Relaxed structures from a DFT study of an O vacancy in amorphous In-Ga oxide (In:Ga = 1:1)

They can include metastable forms and reference structures, such as a clean host or a free molecule. Learned potentials proposed many of the starting structures, and made any amorphous part.

A periodic cell (Ga36In36O107, charge +2), relaxed in HSE06:
179
Lattice="13.2129 0 0 0 13.2129 0 0 0 13.2129" pbc="T T T"
O -0.001 3.268 0.185
O 2.735 7.868 0.184
In 8.2 8.606 0.228
O 5.807 0.115 0.34
Ga 12.981 5.113 0.26
O 11.823 11.516 0.252
O 9.04 12.168 0.324
O 11.46 1.162 0.375
In 4.714 2.102 0.528
Ga 12.906 13.029 0.452
O 2.866 0.955 0.676
O 6.384 3.437 0.686
Ga 2.903 6.124 0.826
O 10.072 7.588 0.767
In 10.009 5.485 0.924
O 1.11 11.864 1.049
In 13.167 10.061 1.056
In 3.324 9.56 1.152
O 1.216 5.666 1.393
O 6.89 7.385 1.374
O 3.484 3.457 1.667
O 4.598 5.996 1.688
Ga 6.908 0.235 1.783
O 8.451 1.399 1.798
In 12.031 2.701 1.833
O 11.723 4.769 1.792
Ga 2.597 12.65 1.769
O 9.023 9.751 1.864
Ga 9.234 11.566 2.024
O 0.221 0.992 2.086
O 3.836 11.352 2.13
O 8.448 5.008 2.178
Ga 10.352 8.572 2.326
O 1.435 9.314 2.321
In 2.024 2.192 2.499
In 7.431 3.211 2.464
Ga 5.515 7.398 2.633
O 5.851 1.461 2.713
O 4.39 8.767 2.744
O 11.867 9.512 2.699
O 7.656 12.199 2.905
Ga 4.192 4.336 3.139
Ga 1.047 5.276 3.187
O 10.491 12.313 3.193
O 2.718 0.387 3.362
O 0.564 3.491 3.433
O 11.056 1.928 3.51
O 9.996 7.285 3.523
O 5.981 4.229 3.676
In 9.294 0.882 3.832
O 2.84 5.491 3.776
In 8.2 6.278 3.755
In 4.649 10.529 3.844
In 12.491 0.467 3.867
O 0.002 6.531 3.996
In 0.661 8.573 4.095
In 4.54 0.949 4.245
O 3.467 2.826 4.222
O 6.351 7.029 4.252
O 8.497 2.869 4.418
In 11.261 10.615 4.439
O 6.468 9.755 4.47
In 11.323 6.351 4.842
O 12.755 11.951 4.869
O 9.339 10.364 4.986
In 7.46 11.515 5.018
O 5.264 12.35 5.063
O 9.34 5.347 5.205
O 2.302 7.694 5.21
O 12.009 8.684 5.286
Ga 0.146 3.324 5.418
O 0.077 1.49 5.502
In 6.703 3.492 5.484
O 11.739 4.294 5.468
O 8.508 13.194 5.52
Ga 9.978 3.498 5.63
Ga 2.696 5.944 5.685
Ga 6.453 8.352 5.661
O 1.171 10.056 5.713
O 4.005 10.172 5.771
O 1.713 4.241 5.922
O 5.142 2.144 6.034
Ga 3.481 3.225 6.033
O 4.333 4.946 6.239
O 8.22 7.918 6.158
Ga 0.812 11.77 6.237
Ga 2.622 9.117 6.301
O 10.369 1.783 6.437
Ga 8.949 9.566 6.58
O 2.477 12.57 6.561
Ga 4.249 11.811 6.671
O 7.546 2.147 6.91
O 7.062 4.982 6.946
O 7.386 10.471 6.95
O 11.077 6.726 7.007
O 5.398 7.719 7.103
Ga 11.87 8.444 7.127
Ga 8.914 0.686 7.233
In 8.896 6.242 7.206
In 12.208 1.169 7.34
O 9.708 4.248 7.497
Ga 5.458 5.859 7.457
O 2.407 6.135 7.541
Ga 5.978 1.279 7.626
O 2.765 2.455 7.572
O 13.022 3.195 7.579
O 10.524 9.688 7.559
O 13.133 12.501 7.664
O 4.546 0.161 7.756
Ga 2.764 0.664 7.912
In 11.694 4.776 7.945
O 2.874 8.711 8.044
In 1.632 4.215 8.205
O 0.065 8.612 8.213
O 10.261 12.832 8.172
O 7.245 13.122 8.213
O 4.604 10.874 8.342
In 7.982 3.438 8.47
Ga 1.458 7.382 8.478
Ga 4.661 8.952 8.589
O 0.178 5.733 8.807
Ga 10.37 11.108 8.819
In 6.815 11.133 8.904
O 8.975 1.673 9.087
O 8.332 6.95 9.115
O 6.128 2.355 9.234
O 5.734 5.465 9.24
O 2.183 0.041 9.523
O 12.232 1.061 9.546
O 8.784 10.523 9.522
O 6.284 9.128 9.574
O 2.971 4.486 9.806
In 0.129 12.482 9.834
Ga 10.431 0.895 9.877
In 3.172 11.234 10.024
O 11.334 4.74 10.051
O 8.386 4.327 10.248
O 11.65 11.013 10.171
In 7.403 0.682 10.286
In 4.853 3.734 10.274
Ga 7.299 5.896 10.331
O 1.414 7.595 10.316
O 1.197 10.781 10.284
In 8.353 8.657 10.375
In 13.129 9.202 10.426
O 3.89 9.257 10.423
Ga 12.63 6.019 10.536
O 11.731 7.63 10.508
O 6.322 12.198 10.767
O 1.385 2.639 11.043
Ga 10.026 4.049 11.075
O 9.632 12.985 11.095
O 10.643 2.31 11.271
Ga 2.091 4.28 11.431
In 3.087 7.412 11.4
Ga 5.521 9.181 11.494
O 6.262 4.668 11.632
O 3.635 12.422 11.641
In 2.518 0.954 11.651
In 12.681 2.155 11.696
O 4.155 2.381 11.733
O 0.615 5.342 11.754
O 7.827 6.891 11.841
O 5.11 7.401 11.806
O 0.392 0.25 11.939
O 9.859 9.159 11.923
O 7.806 1.756 11.997
O 7.247 9.615 11.976
In 10.332 11.204 12.022
Ga 11.226 7.867 12.338
Ga 5.295 12.023 12.345
Ga 7.486 3.494 12.403
O 3.264 5.369 12.385
O 11.508 5.978 12.606
O 12.739 8.91 12.613
O 9.206 4.13 12.759
O 4.802 10.29 12.874
In 9.497 0.944 12.977
In 6.009 6.119 13.129

A periodic cell (Ga36In36O107, charge +2), relaxed in r2SCAN:
179
Lattice="13.2129 0 0 0 13.2129 0 0 0 13.2129" pbc="T T T"
In 5.616 5.778 0.02
O 2.846 7.865 0.021
O 2.005 10.935 0.054
O 11.847 11.569 0.077
O 5.816 0.178 0.183
In 8.134 8.371 0.162
O 8.911 12.063 0.25
O 11.304 1.371 0.344
Ga 13.092 5.047 0.28
O 0.324 3.215 0.36
O 2.763 0.895 0.496
In 4.681 2.074 0.505
O 6.303 3.578 0.605
Ga 12.681 13.142 0.572
O 10.227 7.45 0.656
Ga 2.827 6.277 0.94
In 0.051 10.135 0.945
In 3.232 9.58 1.135
O 6.737 7.176 1.196
In 9.846 5.534 1.432
Ga 2.424 12.464 1.432
O 1.192 5.727 1.497
O 11.758 4.838 1.649
O 3.492 3.403 1.7
Ga 6.711 0.141 1.782
O 8.261 1.306 1.819
O 8.92 9.542 1.809
O 4.429 6.003 1.909
Ga 8.959 11.377 1.945
O 0.604 12.067 1.862
In 1.785 2.295 1.96
In 11.915 2.787 1.967
O 13.186 1.173 2.05
O 3.857 11.489 2.053
Ga 10.364 8.491 2.264
O 1.413 9.212 2.329
In 7.238 3.182 2.477
O 8.222 5.011 2.489
O 5.617 1.429 2.565
Ga 5.532 7.397 2.609
O 4.524 8.877 2.577
O 11.823 9.523 2.564
O 7.35 11.974 2.784
O 10.249 12.277 2.966
O 2.466 0.469 3.145
Ga 4.056 4.264 3.275
Ga 1.02 5.235 3.272
O 9.975 7.03 3.307
O 0.529 3.458 3.412
O 10.754 2.355 3.592
In 9.325 0.841 3.727
In 4.727 10.636 3.705
In 0.468 0.096 3.761
O 5.838 4.171 3.753
O 2.743 5.405 3.938
O 13.189 6.527 3.992
In 0.625 8.553 4.104
In 4.308 0.95 4.167
In 8.075 6.168 4.196
In 11.262 10.763 4.198
O 8.304 2.749 4.328
O 6.285 7.168 4.269
O 3.431 2.787 4.405
O 6.466 9.839 4.492
In 11.339 6.353 4.837
O 9.371 10.411 4.843
O 12.831 11.855 4.905
In 7.467 11.555 5.037
O 5.182 12.455 5.013
Ga 10.161 3.323 5.116
O 9.576 5.15 5.229
O 2.28 7.589 5.231
O 11.915 8.674 5.189
O 8.409 0.086 5.429
O 0.075 1.317 5.416
Ga 0.252 3.144 5.442
In 6.725 3.414 5.525
O 11.914 4.255 5.494
O 3.833 10.291 5.539
Ga 6.525 8.472 5.708
Ga 2.499 5.843 5.86
O 1.084 9.871 5.894
O 8.377 7.847 5.952
O 1.756 4.048 6.055
O 5.153 2.189 6.212
Ga 3.513 3.223 6.238
Ga 2.708 9.062 6.184
O 7.152 5.335 6.337
O 10.316 1.932 6.402
Ga 9.105 9.521 6.4
Ga 0.779 11.591 6.395
O 4.171 5.05 6.527
Ga 4.213 11.826 6.623
O 2.401 12.57 6.617
O 7.516 10.311 6.887
O 11.185 6.722 6.986
Ga 11.925 8.475 7.04
O 7.579 2.312 7.094
O 5.518 7.773 7.139
Ga 8.901 0.788 7.154
In 12.079 0.962 7.247
Ga 5.654 5.905 7.285
In 8.993 6.287 7.277
O 13.031 2.936 7.52
O 10.546 9.654 7.539
O 1.616 6.009 7.562
Ga 5.972 1.291 7.716
In 11.741 4.609 7.689
O 13.007 12.304 7.729
O 4.533 0.127 7.816
O 10.279 12.803 7.754
O 2.921 2.501 7.9
O 2.984 8.547 7.915
Ga 2.769 0.63 8.036
O 9.728 4.515 8.018
O 4.889 10.752 7.99
O 7.305 13.158 8.119
O 0.002 8.656 8.28
Ga 1.497 7.573 8.444
In 1.486 3.983 8.55
Ga 4.689 9.013 8.579
In 8.076 3.501 8.74
Ga 10.384 11.214 8.654
In 6.838 11.156 8.778
O 6.248 5.109 8.924
O 9.078 1.687 9.118
O 8.257 7.075 9.068
O 6.193 2.246 9.407
O 12.94 4.955 9.355
O 12.2 1.024 9.544
O 8.835 10.702 9.537
O 1.896 0.3 9.566
O 6.285 9.18 9.614
In 0.089 12.472 9.858
O 3.129 4.849 9.975
Ga 10.532 1.327 10.122
In 4.947 3.776 10.129
O 11.59 11.049 10.095
In 7.589 0.654 10.295
O 1.316 7.418 10.284
In 8.405 8.781 10.348
O 1.131 10.72 10.286
Ga 7.46 5.971 10.409
O 3.808 9.027 10.386
In 12.938 9.251 10.406
O 11.718 7.522 10.508
O 8.641 4.422 10.587
Ga 13.004 6.155 10.718
O 6.546 12.177 10.705
O 1.393 2.832 10.827
O 10.995 2.879 11.091
O 9.732 0.029 11.178
In 3.177 7.109 11.264
In 2.87 10.747 11.326
Ga 5.557 9.05 11.425
O 3.79 12.611 11.378
In 2.485 0.997 11.485
O 6.33 4.724 11.514
Ga 2.423 4.167 11.627
Ga 10.212 4.456 11.6
O 5.285 7.204 11.642
O 8.274 6.976 11.736
In 12.832 2.269 11.774
O 3.909 2.688 11.769
O 9.891 9.244 11.889
In 10.271 11.29 11.918
O 7.862 1.852 12.004
O 0.966 5.42 11.995
O 7.227 9.572 12.024
O 0.388 0.345 12.11
Ga 5.399 12.095 12.135
O 11.6 5.56 12.167
Ga 11.141 7.893 12.264
Ga 7.587 3.605 12.369
O 4.714 10.369 12.537
O 12.72 8.826 12.588
O 3.505 5.327 12.663
In 9.328 0.893 13.175
O 9.214 4.14 13.159

A periodic cell (Ga36In36O107, charge +2), relaxed in HSE06:
179
Lattice="13.2129 0 0 0 13.2129 0 0 0 13.2129" pbc="T T T"
O 2.801 7.869 0.079
In 8.117 8.384 0.14
O 2.009 10.925 0.083
O 11.826 11.587 0.101
O 5.81 0.187 0.182
Ga 13.096 5.025 0.283
O 8.912 12.067 0.258
O 11.28 1.383 0.384
O 0.317 3.202 0.398
O 2.758 0.892 0.501
In 4.673 2.074 0.503
O 6.299 3.56 0.608
O 10.232 7.448 0.641
Ga 12.665 13.155 0.586
Ga 2.829 6.246 0.933
In 0.029 10.162 0.972
O 6.754 7.166 1.167
In 3.181 9.57 1.202
In 9.854 5.531 1.402
Ga 2.413 12.461 1.431
O 1.2 5.701 1.502
O 11.747 4.826 1.641
O 3.484 3.382 1.72
Ga 6.702 0.136 1.78
O 8.245 1.3 1.828
O 8.898 9.533 1.789
In 1.765 2.29 1.935
O 4.443 6.011 1.865
Ga 8.937 11.37 1.944
O 0.594 12.084 1.856
In 11.909 2.79 1.999
O 13.167 1.176 2.07
O 3.814 11.473 2.101
Ga 10.337 8.489 2.26
O 1.369 9.233 2.369
In 7.228 3.179 2.48
O 8.248 4.986 2.468
O 11.775 9.542 2.549
O 5.599 1.415 2.556
Ga 5.54 7.392 2.565
O 4.556 8.888 2.569
O 7.321 11.954 2.776
O 10.209 12.277 2.979
O 2.441 0.482 3.135
Ga 4.056 4.213 3.3
Ga 1.039 5.221 3.28
O 9.983 7.02 3.295
O 0.54 3.451 3.418
O 10.735 2.355 3.6
In 9.312 0.853 3.723
In 4.738 10.631 3.721
In 0.464 0.111 3.767
O 5.839 4.147 3.757
O 2.767 5.389 3.933
O 13.205 6.51 4.002
In 4.28 0.919 4.12
In 0.634 8.53 4.138
In 8.104 6.139 4.16
O 6.334 7.153 4.205
In 11.259 10.778 4.176
O 8.296 2.758 4.327
O 3.461 2.752 4.439
O 6.441 9.843 4.571
In 11.35 6.352 4.831
O 9.386 10.376 4.814
O 12.864 11.823 4.862
In 7.502 11.541 5.037
O 5.155 12.468 4.997
Ga 10.165 3.32 5.126
O 9.583 5.154 5.218
O 2.309 7.589 5.224
O 11.934 8.647 5.185
O 8.406 0.088 5.411
O 0.056 1.32 5.416
Ga 0.251 3.146 5.456
In 6.739 3.416 5.539
O 11.91 4.256 5.494
O 3.782 10.319 5.518
Ga 6.518 8.39 5.664
Ga 2.523 5.844 5.856
O 1.068 9.839 5.936
O 1.764 4.058 6.04
O 8.364 7.864 5.969
Ga 2.712 9.061 6.188
O 5.18 2.259 6.286
Ga 3.525 3.219 6.257
O 7.153 5.34 6.331
O 10.316 1.925 6.405
Ga 9.109 9.531 6.398
Ga 0.783 11.577 6.377
O 4.176 5.053 6.538
Ga 4.209 11.839 6.607
O 2.392 12.557 6.627
O 7.615 10.442 6.907
O 11.183 6.719 6.971
Ga 11.932 8.469 7.037
Ga 8.896 0.773 7.145
O 7.607 2.312 7.101
O 5.522 7.76 7.119
In 12.07 0.965 7.242
Ga 5.662 5.896 7.299
In 8.994 6.291 7.261
O 13.027 2.956 7.509
O 10.561 9.655 7.521
O 1.643 6.02 7.553
Ga 5.974 1.307 7.736
In 11.743 4.619 7.685
O 13.001 12.302 7.691
O 10.266 12.788 7.745
O 4.527 0.141 7.796
O 2.866 2.476 7.867
O 2.995 8.543 7.916
O 4.92 10.758 7.948
Ga 2.761 0.618 8.037
O 9.736 4.524 7.992
O 7.301 13.184 8.134
O 13.205 8.614 8.302
In 1.497 4.003 8.507
Ga 1.51 7.566 8.457
Ga 4.683 9.044 8.578
Ga 10.372 11.202 8.649
In 8.121 3.481 8.733
In 6.85 11.178 8.769
O 6.27 5.118 8.935
O 9.091 1.672 9.138
O 8.291 7.087 9.052
O 12.963 4.98 9.327
O 6.211 2.261 9.419
O 12.189 0.98 9.491
O 8.832 10.688 9.538
O 1.893 0.29 9.571
O 6.27 9.197 9.607
In 0.093 12.453 9.802
O 3.133 4.753 9.922
Ga 10.548 1.285 10.121
In 4.977 3.782 10.146
O 11.591 11.039 10.083
In 7.592 0.671 10.299
O 1.331 7.407 10.294
In 8.383 8.791 10.342
O 1.122 10.726 10.317
Ga 7.519 5.957 10.375
O 3.79 9.078 10.388
In 12.944 9.25 10.405
O 8.677 4.423 10.556
O 11.744 7.516 10.577
Ga 12.999 6.123 10.739
O 6.536 12.209 10.69
O 1.383 2.808 10.894
O 11.014 2.825 11.093
O 9.742 0.016 11.195
In 3.147 7.201 11.324
Ga 5.546 9.088 11.421
In 2.858 10.777 11.357
O 3.772 12.633 11.387
In 2.467 1.005 11.489
O 6.361 4.741 11.521
Ga 2.437 4.17 11.594
Ga 10.227 4.399 11.591
O 8.239 7.013 11.704
O 5.227 7.261 11.677
In 12.831 2.271 11.828
O 3.923 2.692 11.777
O 9.873 9.272 11.892
In 10.286 11.301 11.927
O 7.891 1.859 12.005
O 0.98 5.409 12.003
O 7.22 9.583 12.012
O 0.37 0.36 12.14
O 11.639 5.456 12.147
Ga 5.392 12.121 12.119
Ga 11.144 7.975 12.286
Ga 7.577 3.598 12.395
O 4.715 10.406 12.523
O 3.506 5.352 12.623
O 12.719 8.89 12.597
O 9.207 4.158 13.136
In 9.325 0.882 13.186
In 5.61 5.809 13.195

A periodic cell (Ga36In36O107, charge +2), relaxed in r2SCAN:
179
Lattice="13.2129 0 0 0 13.2129 0 0 0 13.2129" pbc="T T T"
In 5.606 5.762 -0.001
O 2.886 7.883 0.018
O 11.836 11.506 0.041
In 8.141 8.303 0.143
O 1.995 10.913 0.067
O 5.829 0.176 0.191
O 8.895 12.004 0.235
In 12.966 5.282 0.344
O 11.295 1.343 0.354
O 2.751 0.886 0.513
In 4.688 2.065 0.514
O 0.263 3.243 0.469
O 6.327 3.577 0.616
Ga 12.659 13.081 0.584
O 10.129 7.23 0.72
In 0.025 10.069 0.927
Ga 2.868 6.309 0.954
O 6.747 7.124 1.179
In 3.236 9.587 1.165
Ga 9.75 5.436 1.286
Ga 2.401 12.453 1.448
O 1.269 5.843 1.632
O 3.494 3.394 1.706
O 11.435 4.831 1.727
Ga 6.71 0.124 1.799
O 8.278 1.274 1.823
O 8.924 9.478 1.775
O 4.455 5.99 1.904
Ga 8.941 11.311 1.934
O 0.575 12.033 1.865
In 1.768 2.293 1.962
In 11.889 2.788 2
O 13.167 1.158 2.063
O 3.853 11.493 2.066
Ga 10.344 8.397 2.25
O 1.413 9.189 2.32
In 7.315 3.195 2.449
O 8.402 5.008 2.411
O 11.806 9.447 2.522
O 5.625 1.425 2.563
Ga 5.557 7.383 2.585
O 4.591 8.892 2.565
O 7.327 11.924 2.78
O 10.243 12.219 2.932
O 2.448 0.462 3.152
Ga 4.114 4.244 3.262
O 0.541 3.48 3.424
Ga 1.12 5.233 3.37
O 9.97 7.122 3.476
O 10.807 2.265 3.648
In 9.351 0.79 3.709
O 5.91 4.18 3.712
In 4.817 10.661 3.684
In 0.443 0.084 3.767
O 2.847 5.402 3.982
In 8.165 6.165 4.125
O 0.03 6.503 4.069
In 0.65 8.542 4.111
In 4.305 0.939 4.15
O 6.342 7.111 4.225
In 11.278 10.697 4.17
O 8.338 2.747 4.299
O 3.461 2.79 4.401
O 6.491 9.823 4.575
In 11.359 6.318 4.836
O 9.381 10.392 4.827
O 12.796 11.856 4.92
O 5.233 12.481 5.007
Ga 10.169 3.289 5.114
In 7.503 11.556 5.084
O 2.362 7.616 5.198
O 11.957 8.704 5.193
O 9.566 5.112 5.258
O 8.441 0.1 5.428
O 0.109 1.308 5.433
Ga 0.269 3.135 5.463
In 6.761 3.42 5.506
O 11.918 4.234 5.487
O 3.86 10.35 5.49
Ga 6.52 8.368 5.664
O 1.128 9.895 5.845
Ga 2.578 5.883 5.87
O 8.356 7.861 5.992
O 1.773 4.08 6.063
Ga 2.759 9.108 6.131
O 5.185 2.208 6.205
Ga 3.541 3.223 6.231
O 7.164 5.313 6.383
Ga 9.115 9.524 6.399
Ga 0.783 11.594 6.391
O 10.336 1.954 6.456
O 4.203 5.039 6.54
Ga 4.24 11.849 6.609
O 2.413 12.572 6.622
O 11.198 6.72 6.97
Ga 11.93 8.477 7.039
O 7.654 10.465 6.96
O 7.606 2.308 7.075
O 5.511 7.759 7.121
Ga 8.924 0.783 7.167
In 12.095 0.951 7.261
Ga 5.669 5.895 7.312
In 9.005 6.285 7.268
O 13.06 2.935 7.507
O 1.707 6.088 7.552
O 10.542 9.632 7.563
Ga 5.989 1.296 7.705
In 11.731 4.573 7.671
O 13.03 12.299 7.744
O 4.541 0.146 7.807
O 10.287 12.787 7.76
O 2.934 2.504 7.886
O 3.011 8.654 7.882
Ga 2.77 0.631 8.039
O 4.953 10.775 7.957
O 9.747 4.552 8.098
O 7.325 13.184 8.139
O 0.029 8.72 8.245
Ga 1.537 7.673 8.395
In 1.527 4.047 8.46
Ga 4.717 9.051 8.562
In 8.076 3.5 8.712
Ga 10.385 11.2 8.66
In 6.879 11.179 8.812
O 6.21 5.112 8.953
O 8.224 7.059 9.049
O 9.097 1.705 9.134
O 12.983 4.981 9.278
O 6.207 2.25 9.394
O 12.192 1.029 9.534
O 1.901 0.316 9.575
O 6.303 9.193 9.605
O 8.884 10.707 9.655
In 0.089 12.491 9.882
O 3.105 4.799 9.953
Ga 10.545 1.352 10.149
In 4.923 3.733 10.129
O 11.595 11.046 10.106
O 1.356 7.483 10.231
In 7.603 0.678 10.303
In 8.407 8.742 10.34
O 1.12 10.734 10.338
Ga 7.388 5.96 10.383
O 11.742 7.565 10.395
O 3.826 9.044 10.376
In 12.924 9.275 10.417
O 8.57 4.388 10.579
Ga 13.059 6.232 10.58
O 6.562 12.198 10.721
O 1.364 2.799 10.969
O 11.007 2.922 11.118
O 9.747 0.029 11.185
In 3.174 7.125 11.258
In 2.877 10.744 11.346
Ga 5.564 9.05 11.419
O 3.79 12.612 11.393
In 2.475 0.993 11.508
Ga 10.156 4.496 11.528
O 6.285 4.697 11.516
Ga 2.395 4.178 11.619
O 5.287 7.192 11.611
O 8.252 6.93 11.701
O 3.928 2.674 11.778
In 12.8 2.259 11.902
O 0.967 5.49 11.889
O 9.891 9.136 11.933
In 10.224 11.227 11.883
O 7.89 1.859 12.026
O 7.24 9.535 12.021
O 0.362 0.319 12.131
O 11.451 5.715 12.05
Ga 5.404 12.1 12.141
Ga 11.1 7.736 12.212
Ga 7.579 3.612 12.353
O 4.73 10.371 12.54
O 12.689 8.653 12.631
O 3.476 5.334 12.659
O 9.196 4.254 13.128
In 9.325 0.829 13.178

A periodic cell (Ga36In36O107, charge +2), relaxed in HSE06:
179
Lattice="13.2129 0 0 0 13.2129 0 0 0 13.2129" pbc="T T T"
O 2.838 7.887 0.075
In 8.135 8.312 0.127
O 2 10.897 0.094
O 11.824 11.506 0.051
O 5.828 0.186 0.183
O 8.907 12.003 0.239
In 12.962 5.269 0.343
O 11.275 1.342 0.381
O 2.744 0.88 0.517
In 4.681 2.067 0.513
O 0.24 3.24 0.504
O 6.328 3.556 0.623
Ga 12.645 13.08 0.588
O 10.115 7.234 0.716
In 13.208 10.075 0.943
Ga 2.868 6.278 0.951
O 6.755 7.13 1.159
In 3.178 9.572 1.237
Ga 9.749 5.435 1.267
Ga 2.382 12.445 1.442
O 1.269 5.814 1.626
O 3.481 3.37 1.727
O 11.425 4.818 1.707
Ga 6.703 0.125 1.792
O 8.263 1.273 1.828
O 8.903 9.475 1.765
In 1.744 2.284 1.939
O 4.469 5.997 1.864
Ga 8.929 11.308 1.933
O 0.558 12.041 1.852
In 11.879 2.787 2.018
O 13.148 1.158 2.074
O 3.803 11.474 2.116
Ga 10.32 8.4 2.245
O 8.405 5.003 2.397
O 1.362 9.201 2.356
O 5.598 1.407 2.547
In 7.305 3.2 2.457
O 11.76 9.471 2.509
Ga 5.564 7.381 2.56
O 4.599 8.892 2.569
O 7.311 11.918 2.768
O 10.21 12.217 2.951
O 2.413 0.47 3.139
Ga 4.109 4.19 3.289
O 0.548 3.473 3.429
Ga 1.127 5.221 3.369
O 9.987 7.122 3.476
O 10.779 2.271 3.642
In 9.337 0.798 3.702
O 5.903 4.154 3.722
In 4.821 10.652 3.698
In 0.427 0.094 3.766
O 2.859 5.381 3.971
In 4.266 0.896 4.091
In 8.194 6.163 4.095
O 0.041 6.492 4.075
In 0.661 8.527 4.149
O 6.384 7.113 4.186
In 11.28 10.7 4.162
O 8.326 2.754 4.298
O 3.494 2.747 4.439
O 6.481 9.83 4.61
In 11.369 6.314 4.834
O 9.398 10.37 4.824
O 12.831 11.823 4.884
O 5.199 12.492 4.988
Ga 10.167 3.287 5.118
In 7.539 11.536 5.067
O 9.566 5.115 5.244
O 2.386 7.614 5.189
O 11.978 8.702 5.194
O 8.43 0.096 5.407
O 0.081 1.309 5.425
Ga 0.264 3.134 5.466
In 6.779 3.43 5.525
O 11.91 4.235 5.483
O 3.849 10.357 5.488
Ga 6.528 8.337 5.647
Ga 2.591 5.881 5.862
O 1.135 9.871 5.879
O 1.776 4.086 6.045
O 8.358 7.869 6.002
Ga 2.776 9.101 6.136
O 5.219 2.299 6.3
Ga 3.555 3.22 6.251
O 10.337 1.939 6.445
O 7.162 5.315 6.397
Ga 9.121 9.524 6.406
Ga 0.792 11.583 6.379
O 4.196 5.051 6.552
Ga 4.244 11.86 6.6
O 2.413 12.555 6.633
O 11.199 6.72 6.952
Ga 11.938 8.473 7.04
O 7.702 10.518 6.96
Ga 8.923 0.766 7.149
O 7.643 2.304 7.082
O 5.522 7.756 7.109
In 12.087 0.953 7.255
Ga 5.668 5.895 7.327
In 9.002 6.282 7.253
O 13.05 2.95 7.491
O 1.71 6.098 7.535
O 10.556 9.632 7.553
Ga 5.997 1.315 7.727
In 11.738 4.586 7.662
O 13.032 12.303 7.716
O 10.28 12.771 7.738
O 4.542 0.163 7.787
O 2.872 2.476 7.846
O 3.03 8.638 7.883
O 4.975 10.785 7.936
Ga 2.768 0.619 8.039
O 9.757 4.553 8.064
O 7.328 13.2 8.149
O 0.029 8.691 8.262
In 1.533 4.061 8.408
Ga 1.552 7.668 8.401
Ga 4.717 9.077 8.566
In 8.129 3.473 8.711
Ga 10.376 11.195 8.654
In 6.888 11.194 8.8
O 6.211 5.139 8.976
O 8.266 7.07 9.038
O 9.119 1.688 9.158
O 13.002 4.994 9.251
O 6.236 2.271 9.408
O 12.183 0.997 9.498
O 1.903 0.309 9.582
O 6.294 9.208 9.605
O 8.876 10.694 9.636
In 0.097 12.481 9.841
O 3.102 4.699 9.9
O 11.593 11.043 10.095
Ga 10.566 1.332 10.168
In 4.953 3.742 10.152
O 1.385 7.463 10.234
In 7.616 0.689 10.305
Ga 7.441 5.947 10.349
In 8.397 8.75 10.336
O 11.777 7.56 10.416
O 3.814 9.094 10.382
In 12.916 9.284 10.419
O 1.106 10.741 10.379
O 8.601 4.393 10.554
Ga 13.078 6.225 10.57
O 6.558 12.226 10.702
O 1.363 2.775 11.054
O 11.035 2.905 11.13
O 9.767 0.017 11.204
In 3.158 7.222 11.318
Ga 5.566 9.091 11.422
In 2.87 10.77 11.376
O 3.776 12.629 11.398
In 2.47 1.001 11.514
Ga 10.17 4.472 11.531
O 6.314 4.715 11.531
Ga 2.399 4.189 11.582
O 8.217 6.957 11.678
O 5.236 7.254 11.659
O 3.951 2.674 11.784
O 0.944 5.464 11.886
O 9.898 9.135 11.915
In 10.239 11.221 11.892
O 7.923 1.866 12.021
In 12.802 2.253 11.955
O 7.25 9.546 12.012
O 11.439 5.713 12.063
Ga 5.402 12.127 12.121
O 0.344 0.324 12.151
Ga 11.107 7.74 12.215
Ga 7.571 3.604 12.378
O 4.741 10.409 12.523
O 3.465 5.362 12.617
O 12.678 8.678 12.636
O 9.187 4.263 13.112
In 9.322 0.817 13.185
In 5.606 5.8 13.184
